Relaxed structures from a DFT study of interstitial H near the interface of SiO2 on the polar faces of Al0.25Ga0.75N

They can include metastable forms and reference structures, such as a clean host or a free molecule. Learned potentials proposed many of the starting structures, and made any amorphous part.

A periodic cell (Al20Ga59H7N75O73Si33, net moment 1 μB), relaxed in r2SCAN:
267
Lattice="11.4786 0 0 -0.4415 11.4701 0 0.8757 -0.6175 24.9292" pbc="T T T"
N 2.301 8.814 0.422
N 8.502 7.108 0.455
N 4.569 11.029 0.52
N 5.391 7.898 0.624
N 9.408 4.134 0.661
N 6.237 4.88 0.732
N 3.29 5.698 0.699
N 0.162 6.419 0.684
N 1.863 0.401 0.834
N 7.23 1.93 0.816
N 1.044 3.385 0.828
N 10.794 9.503 0.784
N 10.396 1.17 0.884
N 4.13 2.675 0.937
N 7.77 10.283 0.927
Ga 6.712 0.135 1.208
Ga 10.295 7.673 1.226
Ga 7.189 8.382 1.213
Ga 4.083 9.27 1.203
Ga 3.72 0.831 1.298
Ga 11.157 4.679 1.332
Ga 8.032 5.364 1.259
Ga 1.917 7.011 1.26
Al 1.071 10.041 1.268
Al 9.586 10.863 1.265
Ga 9.017 2.384 1.402
Ga 2.789 3.961 1.422
Al 5.006 6.15 1.363
Al 0.608 1.659 1.451
Ga 5.899 3.164 1.497
N 6.751 0.105 3.204
N 8.035 5.431 3.241
N 1.973 7.001 3.244
N 10.271 7.707 3.198
N 7.153 8.428 3.175
N 4.115 9.211 3.204
N 1.112 9.97 3.182
Ga 7.704 10.27 3.181
N 9.526 10.803 3.179
N 3.729 0.838 3.27
N 0.635 1.638 3.31
N 8.974 2.387 3.337
N 11.169 4.676 3.275
N 5.007 6.209 3.265
N 5.91 3.192 3.405
N 2.811 3.987 3.352
Ga 10.79 9.486 3.844
Ga 1.952 0.315 3.877
Ga 10.332 1.112 3.913
Ga 4.121 2.639 3.946
Ga 1.034 3.428 3.949
Ga 9.394 4.194 3.93
Al 6.317 4.964 3.923
Al 3.261 5.738 3.908
Ga 0.164 6.467 3.875
Ga 8.519 7.207 3.893
Al 5.424 7.977 3.863
Al 2.386 8.747 3.876
Ga 4.581 11.005 3.908
Ga 7.212 1.858 3.964
H 7.5 10.262 5.107
N 1.933 0.332 5.819
N 10.313 1.097 5.848
N 6.321 4.967 5.818
N 3.228 5.75 5.808
N 0.181 6.445 5.847
N 8.514 7.242 5.847
N 5.419 8.022 5.776
N 2.408 8.733 5.801
N 10.766 9.508 5.795
N 7.183 1.826 5.901
N 4.11 2.642 5.884
N 0.99 3.439 5.878
N 9.44 4.201 5.874
N 4.602 11.006 5.879
N 7.603 10.306 6.119
Al 1.924 6.978 6.425
Ga 3.688 0.836 6.487
Ga 0.613 1.618 6.477
Ga 8.977 2.384 6.467
Ga 5.89 3.186 6.499
Ga 2.777 3.953 6.465
Al 11.18 4.691 6.463
Ga 8.078 5.449 6.528
Ga 5.001 6.237 6.514
Ga 10.299 7.737 6.466
Al 4.141 9.251 6.46
Ga 1.056 10.021 6.458
Ga 9.473 10.785 6.495
Al 6.712 0.127 6.567
Ga 7.156 8.439 6.572
N 11.179 4.665 8.346
N 1.925 6.959 8.323
N 6.74 0.119 8.438
N 3.662 0.883 8.442
N 0.641 1.574 8.42
N 8.971 2.379 8.386
N 2.807 3.915 8.4
N 10.271 7.768 8.413
N 4.177 9.23 8.374
N 1.06 10.088 8.423
N 9.439 10.767 8.418
N 5.858 3.228 8.454
N 8.03 5.439 8.481
N 5.053 6.245 8.51
N 7.126 8.467 8.514
Ga 2.376 8.755 8.933
Ga 10.306 1.105 9.003
Al 4.11 2.672 8.96
Ga 1.028 3.388 9.049
Ga 9.414 4.162 9.035
Ga 3.264 5.684 9.049
Ga 0.119 6.463 8.954
Ga 7.651 10.281 9.036
Al 1.945 0.363 9.059
Ga 7.203 1.921 9.062
Ga 8.518 7.229 9.138
Ga 10.777 9.529 9.101
Ga 4.541 11.039 9.067
Al 6.313 4.952 9.152
Al 5.409 8.003 9.185
N 4.082 2.722 10.798
N 10.295 1.123 10.905
N 9.429 4.103 10.948
N 0.152 6.489 10.879
N 2.358 8.689 10.869
N 7.687 10.292 10.949
N 1.975 0.385 11.008
N 7.253 1.921 11.006
N 0.989 3.308 10.995
N 3.196 5.721 11.037
N 4.522 11.023 11.049
N 6.309 4.934 11.115
N 8.535 7.238 11.075
N 10.817 9.572 11.094
Al 1.87 6.957 11.227
N 5.338 8.079 11.171
Ga 6.785 0.116 11.549
Ga 3.784 0.998 11.533
Ga 11.197 4.674 11.533
Al 0.547 1.541 11.582
Al 9.017 2.373 11.588
Ga 5.813 3.086 11.606
Ga 1.167 10.047 11.606
Ga 9.431 10.83 11.557
Ga 2.744 3.89 11.671
Ga 8.156 5.405 11.686
Ga 7.215 8.538 11.712
Al 3.936 9.334 11.689
Ga 4.967 6.217 11.82
Ga 10.33 7.738 11.764
O 5.082 1.994 13.06
O 2.69 9.74 13.131
O 11.717 0.974 13.208
H 2.79 3.782 13.191
O 6.95 -0.059 13.32
O 9.306 2.139 13.281
O 11.387 5.137 13.275
H 10.534 7.843 13.278
O 8.689 5.25 13.403
O 7.533 8.917 13.481
O 4.975 6.055 13.65
O 9.095 11.042 13.77
Si 10.298 1.089 13.986
Si 7.511 10.413 14.063
Si 10.084 5.24 14.205
Si 5.215 2.287 14.667
O 3.262 7.709 14.683
Si 3.013 9.295 14.707
O 6.386 3.434 14.795
O 4.406 10.058 14.929
Si 4.135 6.369 14.989
O 3.74 2.721 15.173
O 10.16 4.012 15.25
O 10.098 6.559 15.188
O 2.996 5.236 15.269
O 10.626 1.465 15.524
O 5.632 1.034 15.589
O 6.935 10.481 15.588
O 1.159 3.238 15.705
Si 2.692 3.752 15.841
O 1.893 9.595 15.839
O 7.753 5.604 15.918
Si 5.389 10.931 15.869
Si 11.072 2.96 16.033
Si 7.126 4.088 16.09
Si 8.952 6.682 16.302
O 5.046 6.593 16.354
O 8.642 8.28 16.542
O 10.917 9.682 16.66
O 8.14 3.023 16.766
O 5.929 4.281 17.175
Si 0.967 9.425 17.172
O 2.977 3.787 17.413
Si 9.473 9.412 17.368
O 4.895 10.58 17.361
O 10.632 3.076 17.603
Si 5.585 5.779 17.683
O 8.611 10.762 17.656
O 9.471 6.196 17.761
O 1.078 7.959 17.906
Si 9.076 2.986 18.1
O 1.419 10.559 18.264
O 6.914 6.3 18.509
O 4.38 5.655 18.746
Si 3.122 4.628 18.761
Si 5.37 -0.429 18.907
O 8.891 1.61 18.907
Si 8.425 5.8 18.935
O 9.887 8.936 18.871
Si 8.469 0.063 18.98
O 1.815 5.562 18.973
O 4.47 0.914 19.105
O 8.582 4.188 19.09
O 6.893 -0.028 19.183
Si 1.381 7.091 19.267
Si 1.68 -0.351 19.788
O 3.376 3.459 19.836
O 4.452 9.752 19.791
O 2.095 1.198 19.991
O 2.607 7.832 20.013
Si 3.579 1.877 20.08
Si 9.949 9.865 20.207
O 11.187 10.894 20.229
O 8.894 6.534 20.293
O 11.572 6.933 20.261
O 8.647 10.801 20.294
Si 3.274 9.125 20.714
O 2.15 10.283 20.829
Si 10.186 7.155 21.048
O 10.031 8.745 21.356
O 4.362 1.908 21.49
O 5.807 -0.253 22.043
O 3.663 8.674 22.235
O 10.119 6.459 22.543
Si 5.262 1.156 22.574
O 6.181 8.589 23.07
O 5.348 4.16 23.221
O 1.57 7.29 23.208
O 10.175 1.911 23.33
O 11.483 4.261 23.254
O 2.747 4.662 23.325
O 7.392 6.221 23.348
O 1.548 0.844 23.423
O 6.466 1.923 23.353
O 8.788 4.124 23.371
O 4.658 6.581 23.485
Si 2.708 8.361 23.532
Ga 5.96 10.31 23.466
Si 8.958 6.672 23.65
O 8.734 8.28 23.629
O 4.132 0.633 23.699
Ga 7.022 3.71 23.715
Ga 1.195 5.553 23.661
O 2 9.84 23.652
O 7.714 10.844 23.653
Ga 11.287 0.62 23.845
Si 10.211 3.453 23.774
Si 4.195 5.047 23.827
Si 6.133 7.198 23.774
O 10.312 10.344 23.761
Si 2.715 -0.074 23.998
Si 8.837 9.806 24.05
H 8.076 1.335 24.719
H 1.953 2.768 24.732
H 11.67 8.915 24.69
H 5.096 2.106 24.853

A periodic cell (Al20Ga59H7N75O73Si33, net moment 1 μB), relaxed in r2SCAN:
267
Lattice="11.4786 0 0 -0.4415 11.4701 0 0.8757 -0.6175 24.9292" pbc="T T T"
N 2.299 8.831 0.432
N 8.497 7.165 0.485
N 4.626 11.056 0.571
N 9.406 4.147 0.683
N 6.245 4.886 0.743
N 3.296 5.714 0.721
N 0.163 6.439 0.705
N 5.429 7.921 0.672
N 1.036 3.387 0.847
N 10.747 9.555 0.827
N 7.785 10.318 0.836
N 1.88 0.411 0.852
N 10.377 1.124 0.925
N 7.227 1.895 0.864
N 4.136 2.699 0.938
Ga 10.293 7.705 1.229
Ga 4.099 9.289 1.193
Ga 6.791 0.075 1.346
Ga 3.747 0.849 1.284
Ga 11.157 4.693 1.339
Ga 8.034 5.398 1.252
Ga 1.922 7.03 1.269
Ga 7.223 8.507 1.3
Al 1.045 10.06 1.255
Ga 9.016 2.383 1.404
Ga 2.788 3.971 1.426
Al 5.024 6.167 1.372
Al 9.485 10.848 1.433
Al 0.597 1.649 1.456
Ga 5.913 3.163 1.496
N 8.041 5.444 3.242
N 10.277 7.715 3.209
N 4.131 9.202 3.184
N 1.077 9.973 3.167
N 6.774 0.083 3.299
N 3.735 0.876 3.256
N 0.633 1.64 3.32
N 8.979 2.4 3.348
N 11.176 4.687 3.285
N 5.014 6.212 3.275
N 1.979 7.021 3.258
N 7.169 8.479 3.252
N 9.443 10.792 3.306
N 5.917 3.204 3.409
N 2.811 4.001 3.359
Ga 1.961 0.318 3.868
Ga 10.33 1.119 3.929
Ga 4.128 2.659 3.939
Ga 1.036 3.432 3.946
Ga 9.398 4.206 3.924
Al 6.326 4.972 3.919
Al 3.267 5.752 3.906
Ga 0.172 6.482 3.873
Ga 8.521 7.217 3.891
Al 5.435 7.98 3.858
Al 2.391 8.781 3.875
Ga 10.779 9.496 3.857
Ga 7.662 10.27 3.914
Ga 4.565 11.016 3.908
Ga 7.213 1.868 3.965
H 2.824 10.468 4.708
N 1.934 0.349 5.837
N 6.332 4.973 5.817
N 3.239 5.752 5.812
N 8.53 7.245 5.847
N 5.421 8.027 5.775
N 2.406 8.719 5.836
N 10.782 9.511 5.809
N 10.323 1.112 5.866
N 7.2 1.84 5.903
N 4.121 2.648 5.882
N 1 3.446 5.879
N 9.448 4.214 5.873
N 0.189 6.448 5.851
N 7.633 10.308 5.874
N 4.622 11.012 5.903
Al 1.928 6.965 6.431
Ga 9.44 10.779 6.449
Al 6.785 0.091 6.49
Ga 3.708 0.844 6.487
Ga 0.614 1.631 6.479
Ga 8.987 2.399 6.457
Ga 5.905 3.186 6.488
Ga 2.788 3.955 6.456
Al 11.187 4.697 6.455
Ga 8.086 5.463 6.517
Ga 5.017 6.246 6.502
Ga 10.31 7.742 6.46
Ga 7.183 8.506 6.496
Al 4.154 9.252 6.463
Ga 1.056 10.031 6.468
N 11.191 4.668 8.341
N 1.936 6.956 8.332
N 6.774 0.108 8.387
N 3.681 0.886 8.441
N 0.657 1.578 8.423
N 8.986 2.384 8.378
N 5.874 3.227 8.445
N 2.819 3.917 8.393
N 10.286 7.771 8.409
N 4.188 9.23 8.375
N 1.075 10.094 8.431
N 9.449 10.766 8.388
N 8.044 5.443 8.472
N 5.069 6.246 8.501
N 7.142 8.48 8.464
Al 4.126 2.676 8.947
Ga 0.124 6.462 8.949
Ga 2.389 8.756 8.923
Ga 10.317 1.102 8.979
Ga 7.218 1.91 9.029
Ga 1.04 3.392 9.042
Ga 9.425 4.165 9.023
Ga 3.284 5.682 9.037
Ga 7.67 10.28 9.007
Ga 4.572 11.043 9.032
Al 1.965 0.37 9.055
Al 6.329 4.95 9.136
Ga 8.524 7.24 9.107
Ga 10.786 9.536 9.083
Al 5.432 8.006 9.157
N 4.095 2.728 10.783
N 10.31 1.118 10.884
N 9.443 4.102 10.935
N 0.162 6.488 10.873
N 2.371 8.685 10.861
N 7.704 10.289 10.926
N 2.001 0.39 11.006
N 7.264 1.915 10.98
N 1.002 3.309 10.988
N 3.212 5.72 11.024
N 8.546 7.243 11.049
N 4.542 11.023 11.022
N 6.325 4.931 11.099
N 10.838 9.578 11.084
Al 1.884 6.952 11.193
N 5.353 8.078 11.15
Ga 6.804 0.112 11.526
Ga 3.814 1.002 11.514
Ga 11.207 4.672 11.526
Ga 9.443 10.831 11.544
Al 0.56 1.54 11.568
Al 9.03 2.368 11.564
Ga 5.829 3.082 11.583
Ga 1.189 10.051 11.584
Ga 2.758 3.89 11.661
Ga 8.17 5.407 11.665
Ga 10.34 7.739 11.749
Ga 7.228 8.538 11.692
Al 3.953 9.336 11.662
Ga 4.984 6.214 11.804
O 5.079 1.97 13.035
O 2.68 9.756 13.112
O 11.723 0.955 13.187
H 2.808 3.779 13.179
O 6.954 -0.067 13.297
O 9.316 2.129 13.257
O 11.4 5.136 13.266
H 10.544 7.854 13.263
O 8.704 5.256 13.382
O 7.536 8.91 13.461
O 4.993 6.036 13.631
O 9.098 11.033 13.745
Si 10.305 1.079 13.967
Si 7.512 10.405 14.046
Si 10.093 5.235 14.192
Si 5.213 2.268 14.645
O 3.27 7.695 14.613
Si 3.01 9.28 14.683
O 6.39 3.41 14.766
O 4.406 10.037 14.911
Si 4.141 6.359 14.962
O 3.739 2.713 15.145
O 10.16 3.997 15.225
O 3.001 5.229 15.245
O 10.107 6.549 15.178
O 10.632 1.454 15.503
O 5.619 1.013 15.566
O 6.931 10.471 15.568
O 1.16 3.234 15.685
Si 2.695 3.745 15.822
O 1.895 9.552 15.823
O 7.759 5.588 15.89
Si 5.384 10.912 15.858
Si 11.073 2.951 16.016
Si 7.127 4.074 16.062
O 5.043 6.594 16.331
Si 8.954 6.667 16.288
O 8.643 8.265 16.518
O 10.925 9.662 16.647
O 8.136 3.007 16.741
O 5.922 4.276 17.135
Si 0.972 9.397 17.165
O 4.894 10.562 17.349
O 2.983 3.776 17.391
Si 9.477 9.393 17.351
O 10.627 3.063 17.582
O 8.614 10.743 17.632
Si 5.587 5.771 17.658
O 9.47 6.178 17.746
O 1.074 7.934 17.905
Si 9.07 2.967 18.079
O 1.441 10.536 18.241
O 6.918 6.284 18.485
Si 3.13 4.61 18.745
O 4.385 5.641 18.722
O 9.881 8.909 18.849
Si 5.373 -0.455 18.901
O 8.886 1.588 18.88
Si 8.427 5.781 18.923
Si 8.474 0.039 18.963
O 1.823 5.538 18.961
O 4.481 0.893 19.098
O 8.575 4.167 19.067
O 6.899 -0.06 19.169
Si 1.38 7.063 19.268
Si 1.687 -0.372 19.767
O 3.392 3.437 19.813
O 4.45 9.73 19.785
O 2.102 1.178 19.971
O 2.605 7.811 20.009
Si 3.587 1.856 20.072
Si 9.956 9.838 20.187
O 11.19 10.873 20.182
O 8.9 6.5 20.287
O 11.574 6.884 20.261
O 8.656 10.777 20.271
Si 3.271 9.105 20.713
O 2.146 10.264 20.816
Si 10.189 7.121 21.053
O 10.052 8.715 21.325
O 4.357 1.89 21.488
O 5.795 -0.267 22.071
O 3.65 8.654 22.234
Si 5.261 1.151 22.582
O 10.112 6.449 22.559
O 6.159 8.625 23.144
O 5.35 4.162 23.243
O 1.557 7.307 23.23
O 11.488 4.268 23.283
O 2.758 4.695 23.342
O 6.464 1.924 23.357
O 10.204 1.907 23.378
O 8.789 4.096 23.378
O 7.408 6.241 23.383
O 1.554 0.874 23.479
O 4.691 6.594 23.526
Si 2.702 8.373 23.54
Ga 6.027 10.364 23.511
O 8.213 -0.572 23.553
O 8.744 8.318 23.567
O 10.345 10.342 23.607
O 4.138 0.649 23.722
Ga 7.027 3.707 23.723
Ga 1.195 5.568 23.678
Si 8.964 6.731 23.673
O 2.009 9.858 23.664
Si 10.216 3.452 23.794
Si 4.209 5.066 23.848
Si 6.16 7.224 23.824
Ga 11.29 0.585 23.873
Si 2.723 -0.058 24.02
Si 8.873 9.849 23.991
H 11.556 9.027 24.735
H 8.066 1.25 24.768
H 1.942 2.761 24.75
H 5.104 2.138 24.854

A periodic cell (Al20Ga59H7N75O73Si33, charge +1), relaxed in r2SCAN:
267
Lattice="11.4786 0 0 -0.4415 11.4701 0 0.8757 -0.6175 24.9292" pbc="T T T"
N 2.319 8.817 0.432
N 8.514 7.156 0.476
N 4.644 11.053 0.561
N 9.419 4.139 0.674
N 6.258 4.875 0.732
N 3.317 5.693 0.696
N 0.17 6.427 0.682
N 5.447 7.911 0.66
N 1.051 3.378 0.841
N 10.771 9.549 0.843
N 7.803 10.311 0.835
N 1.897 0.399 0.864
N 10.391 1.118 0.925
N 7.243 1.89 0.857
N 4.152 2.676 0.943
Ga 8.047 5.389 1.236
Ga 1.937 6.999 1.216
Ga 10.309 7.696 1.212
Ga 4.13 9.286 1.163
Ga 6.81 0.071 1.327
Ga 3.763 0.829 1.29
Ga 11.168 4.684 1.32
Ga 7.242 8.497 1.281
Al 1.072 10.049 1.255
Al 0.609 1.642 1.447
Ga 9.03 2.378 1.393
Ga 2.806 3.956 1.407
Al 5.039 6.157 1.352
Al 9.502 10.843 1.426
Ga 5.928 3.155 1.486
N 8.055 5.443 3.233
N 1.995 6.973 3.21
N 10.3 7.719 3.206
N 7.192 8.474 3.239
N 4.16 9.214 3.169
N 1.137 9.956 3.199
N 6.792 0.082 3.287
N 3.737 0.837 3.282
N 0.644 1.634 3.32
N 8.991 2.399 3.343
N 2.829 3.98 3.347
N 11.187 4.683 3.273
N 5.029 6.207 3.261
N 9.466 10.788 3.307
N 5.925 3.195 3.404
Al 2.45 8.705 3.744
Ga 0.183 6.475 3.848
Al 5.464 7.973 3.838
Ga 10.806 9.496 3.842
Ga 1.962 0.312 3.856
Ga 10.337 1.121 3.919
Ga 4.139 2.639 3.933
Ga 1.05 3.434 3.925
Ga 9.408 4.205 3.912
Al 6.34 4.966 3.906
Al 3.289 5.728 3.883
Ga 8.54 7.213 3.88
Ga 7.674 10.265 3.891
Ga 4.593 11.008 3.892
Ga 7.226 1.866 3.954
N 2.586 8.642 5.694
H 2.12 9.547 5.75
N 1.928 0.356 5.829
N 6.342 4.968 5.806
N 3.252 5.762 5.794
N 0.201 6.475 5.835
N 8.554 7.245 5.842
N 5.477 8.008 5.761
N 10.729 9.53 5.813
N 10.327 1.122 5.865
N 7.202 1.84 5.896
N 4.12 2.64 5.88
N 1.01 3.479 5.863
N 9.458 4.222 5.865
N 7.601 10.31 5.859
N 4.599 11.004 5.874
Al 11.191 4.721 6.447
Al 1.936 6.956 6.414
Al 6.762 0.1 6.48
Ga 3.711 0.84 6.494
Ga 0.602 1.705 6.477
Ga 8.983 2.414 6.455
Ga 5.908 3.187 6.482
Ga 2.803 3.966 6.45
Ga 8.093 5.465 6.512
Ga 5.036 6.241 6.494
Ga 10.314 7.742 6.475
Ga 7.214 8.496 6.498
Al 4.265 9.243 6.457
Ga 9.353 10.814 6.452
Ga 0.672 10.36 6.686
N 11.196 4.691 8.333
N 1.936 6.989 8.302
N 6.766 0.118 8.378
N 3.678 0.898 8.442
N 0.661 1.595 8.419
N 8.988 2.397 8.375
N 5.876 3.238 8.437
N 2.821 3.938 8.387
N 10.289 7.79 8.421
N 4.19 9.244 8.358
N 9.448 10.78 8.39
N 8.047 5.455 8.466
N 5.072 6.258 8.491
N 7.147 8.493 8.463
N 1.043 10.136 8.505
Al 4.129 2.695 8.947
Ga 2.393 8.774 8.916
Ga 10.315 1.119 8.994
Ga 7.217 1.922 9.029
Ga 1.042 3.419 9.046
Ga 9.428 4.179 9.022
Ga 3.285 5.705 9.033
Ga 0.132 6.481 8.956
Ga 7.66 10.296 9.018
Ga 4.571 11.06 9.044
Al 1.978 0.425 9.12
Al 6.331 4.961 9.133
Ga 8.522 7.246 9.116
Al 5.436 8.015 9.159
Ga 10.74 9.536 9.167
N 4.096 2.747 10.78
N 2.367 8.712 10.847
N 10.313 1.132 10.893
N 9.445 4.118 10.93
N 0.167 6.511 10.876
N 7.707 10.306 10.931
N 2.01 0.421 11.043
N 7.263 1.93 10.979
N 1.002 3.328 10.987
N 3.21 5.745 11.013
N 4.54 11.041 11.025
N 6.326 4.948 11.093
N 8.547 7.258 11.054
N 5.351 8.093 11.144
N 10.832 9.598 11.132
Al 1.886 6.977 11.213
Ga 6.804 0.127 11.531
Ga 11.206 4.69 11.531
Ga 3.833 1.034 11.564
Al 0.557 1.564 11.592
Al 9.029 2.386 11.568
Ga 5.829 3.101 11.58
Ga 1.197 10.076 11.624
Ga 9.434 10.856 11.597
Ga 2.759 3.913 11.657
Ga 8.169 5.419 11.667
Ga 7.227 8.554 11.695
Al 3.953 9.353 11.66
Ga 4.984 6.227 11.806
Ga 10.335 7.746 11.779
O 5.056 1.965 13.026
O 2.653 9.77 13.104
O 11.713 0.966 13.2
H 2.811 3.809 13.174
O 6.95 -0.051 13.3
O 9.309 2.14 13.259
O 11.401 5.152 13.266
H 10.545 7.85 13.29
O 8.706 5.261 13.376
O 7.531 8.923 13.462
O 4.986 6.028 13.625
O 9.089 11.046 13.74
Si 10.295 1.097 13.982
Si 7.498 10.415 14.055
Si 10.092 5.242 14.196
Si 5.194 2.273 14.644
O 3.265 7.7 14.567
O 6.378 3.409 14.747
Si 2.999 9.282 14.677
O 4.397 10.043 14.882
Si 4.129 6.364 14.953
O 3.72 2.725 15.129
O 10.155 3.998 15.217
O 2.986 5.238 15.242
O 10.103 6.554 15.178
O 10.618 1.462 15.517
O 5.596 1.016 15.56
O 6.912 10.48 15.571
O 1.148 3.241 15.688
Si 2.682 3.754 15.824
O 1.899 9.546 15.825
O 7.749 5.597 15.871
Si 5.36 10.915 15.853
Si 11.063 2.961 16.027
Si 7.113 4.083 16.045
O 5.026 6.612 16.32
Si 8.944 6.671 16.284
O 8.638 8.271 16.511
O 10.93 9.652 16.635
O 8.121 3.019 16.729
O 5.902 4.29 17.108
Si 0.972 9.39 17.167
Si 9.481 9.394 17.342
O 4.849 10.559 17.333
O 2.979 3.776 17.389
O 10.608 3.08 17.586
Si 5.572 5.783 17.646
O 8.629 10.752 17.613
O 9.454 6.177 17.74
O 1.079 7.925 17.899
Si 9.047 2.975 18.074
O 1.436 10.528 18.246
O 6.904 6.293 18.471
Si 3.128 4.608 18.746
O 4.375 5.647 18.712
O 9.885 8.912 18.841
Si 5.362 -0.462 18.889
Si 8.471 0.037 18.941
O 8.862 1.593 18.866
Si 8.409 5.785 18.917
O 1.818 5.531 18.969
O 6.896 -0.088 19.128
O 4.488 0.892 19.107
O 8.546 4.171 19.062
Si 1.378 7.058 19.265
Si 1.685 -0.374 19.77
O 3.4 3.435 19.812
O 4.445 9.723 19.777
O 2.102 1.176 19.968
O 2.598 7.807 20.015
Si 3.586 1.854 20.073
Si 9.951 9.842 20.18
O 11.189 10.87 20.193
O 8.887 6.502 20.281
O 11.566 6.888 20.252
O 8.652 10.783 20.255
Si 3.268 9.103 20.707
O 2.148 10.265 20.822
Si 10.18 7.124 21.038
O 10.033 8.716 21.319
O 4.343 1.884 21.5
O 5.813 -0.262 22.053
O 3.658 8.659 22.231
O 10.122 6.445 22.546
Si 5.263 1.145 22.576
O 6.168 8.624 23.141
O 5.373 4.164 23.205
O 1.569 7.298 23.229
O 11.501 4.249 23.268
O 2.77 4.687 23.326
O 6.461 1.914 23.367
O 10.209 1.89 23.379
O 8.801 4.088 23.371
O 7.421 6.232 23.372
O 1.571 0.869 23.496
O 4.702 6.589 23.517
Si 2.713 8.366 23.531
Ga 6.048 10.366 23.487
O 8.235 -0.577 23.554
Ga 1.202 5.554 23.647
O 8.75 8.308 23.572
O 10.37 10.325 23.62
O 4.156 0.621 23.726
Ga 7.039 3.695 23.704
Si 8.977 6.72 23.659
O 2.01 9.844 23.682
Si 10.227 3.438 23.781
Si 4.227 5.054 23.817
Si 6.174 7.217 23.808
Ga 11.303 0.573 23.864
Si 2.737 -0.072 24.025
Si 8.891 9.838 23.988
H 1.953 2.745 24.744
H 8.083 1.249 24.76
H 11.589 9.031 24.75
H 5.128 2.098 24.858
